Relaxed structures: Cu6Sn5 with Ag on 2 of 12 Cu sites and Sb on 2 of 10 Sn sites

The cell and atoms relaxed within their starting symmetry. The learned potential PET-MAD chose the sites of any additives.

The crystal (Ag2Cu10Sb2Sn8), relaxed in r2SCAN:
{"group": "C2", "cell": {"a": 11.201, "b": 7.374, "c": 10.01, "beta": 99.0}, "sites": [["Ag", "4c", 0.0022, 0.9959, 0.7505], ["Cu", "2a", 0, 0.8359, 0], ["Cu", "2b", 0, 0.166, 0.5], ["Cu", "4c", 0.0984, 0.5254, 0.9502], ["Cu", "4c", 0.099, 0.4764, 0.4513], ["Cu", "4c", 0.1983, 0.0068, 0.1418], ["Cu", "4c", 0.1988, 0.9951, 0.6367], ["Sb", "4c", 0.2175, 0.1606, 0.3974], ["Sn", "2a", 0, 0.2009, 0], ["Sn", "2b", 0, 0.7973, 0.5], ["Sn", "4c", 0.1091, 0.347, 0.7186], ["Sn", "4c", 0.1126, 0.652, 0.2136], ["Sn", "4c", 0.2188, 0.8407, 0.9014]]}
